Relaxed structures: Pm-3m BaSnO3(110) on F-43m CdSe(110)

1 cell of BaSnO3(110) on 1 of CdSe(110), with [001] along [1-10]; the film is strained by +4.8% and +4.8% in the plane and −2.6% along its normal. The learned potential PET-MAD placed the film on the substrate, for up to three pairs of terminations. DFT then relaxed up to 6 Å on each side of the interface, with the rest of the substrate held and the rest of the film rigid, and the same atoms of each slab alone.

The interface (7 Ba, 11 Cd, 21 O, 11 Se and 7 Sn atoms), relaxed in r2SCAN+rVV10:
57
Lattice="4.3211 0 0 0 6.1109 0 0 0 56" pbc="T T F"
Se 2.166 1.693 6.846
Cd 0.005 0.479 7.578
Cd 2.165 3.071 9.07
Se 0.004 4.598 9.24
Se 2.165 1.574 11.307
Cd 0.005 0.041 11.396
Cd 2.161 3.055 13.502
Se 0 4.583 13.502
Cd 0 0 15.663
Se 2.161 1.528 15.663
Cd 2.161 3.055 17.823
Se 0 4.583 17.823
Cd 0 0 19.984
Se 2.161 1.528 19.984
Cd 2.161 3.055 22.144
Se 0 4.583 22.144
Cd 0.006 0.033 24.273
Se 2.164 1.539 24.314
Se 4.296 4.546 26.38
Cd 2.124 3.079 26.489
Cd 0.24 5.973 28.539
Se 2.361 1.562 28.627
O 1.941 4.696 29.668
Ba 0 3.198 30.832
Sn 2.159 0.007 31.016
O 4.274 0.089 30.987
O 2.107 1.667 32.229
O 2.16 4.676 32.477
Ba 4.31 0.024 33.808
Sn 2.144 3.084 33.772
O 4.302 3.066 33.759
O 2.143 1.552 35.197
O 2.143 4.608 35.197
Sn 2.143 0.025 36.617
O 4.303 0.025 36.617
Ba 4.303 3.08 36.617
O 2.143 1.552 38.038
O 2.143 4.608 38.038
Ba 4.303 0.025 39.458
Sn 2.143 3.08 39.458
O 4.303 3.08 39.458
O 2.143 1.552 40.879
O 2.143 4.608 40.879
Sn 2.143 0.025 42.299
O 4.303 0.025 42.299
Ba 4.303 3.08 42.299
O 2.143 1.552 43.72
O 2.143 4.608 43.72
Ba 4.3 0.036 45.077
Sn 2.142 3.093 45.16
O 4.303 3.067 45.161
O 2.146 4.753 46.359
O 2.143 1.805 46.855
O 4.303 0.176 47.819
Sn 2.142 0.014 47.857
Ba 4.299 3.427 48.146
O 2.142 4.666 49.149

The strained slab of Pm-3m BaSnO3(110) alone (7 Ba, 21 O and 7 Sn atoms), relaxed in r2SCAN+rVV10:
35
Lattice="4.3211 0 0 0 6.1109 0 0 0 33.6" pbc="T T F"
O 2.138 4.648 7.109
Ba 4.297 3.39 8.107
O 4.298 0.155 8.434
Sn 2.137 6.097 8.397
O 2.138 1.764 9.431
O 2.139 4.726 9.897
Sn 2.138 3.072 11.096
O 4.298 3.057 11.102
Ba 4.298 0.018 11.168
O 2.138 1.537 12.539
O 2.138 4.593 12.539
Sn 2.138 0.01 13.959
O 4.299 0.01 13.959
Ba 4.299 3.065 13.959
O 2.138 1.537 15.38
O 2.138 4.593 15.38
Ba 4.299 0.01 16.8
Sn 2.138 3.065 16.8
O 4.299 3.065 16.8
O 2.138 1.537 18.221
O 2.138 4.593 18.221
Sn 2.138 0.01 19.641
O 4.299 0.01 19.641
Ba 4.299 3.065 19.641
O 2.138 1.537 21.061
O 2.138 4.593 21.061
Ba 4.295 0.021 22.419
Sn 2.137 3.078 22.502
O 4.299 3.052 22.503
O 2.142 4.738 23.701
O 2.138 1.79 24.197
O 4.298 0.161 25.161
Sn 2.138 6.11 25.199
Ba 4.294 3.412 25.488
O 2.137 4.651 26.491
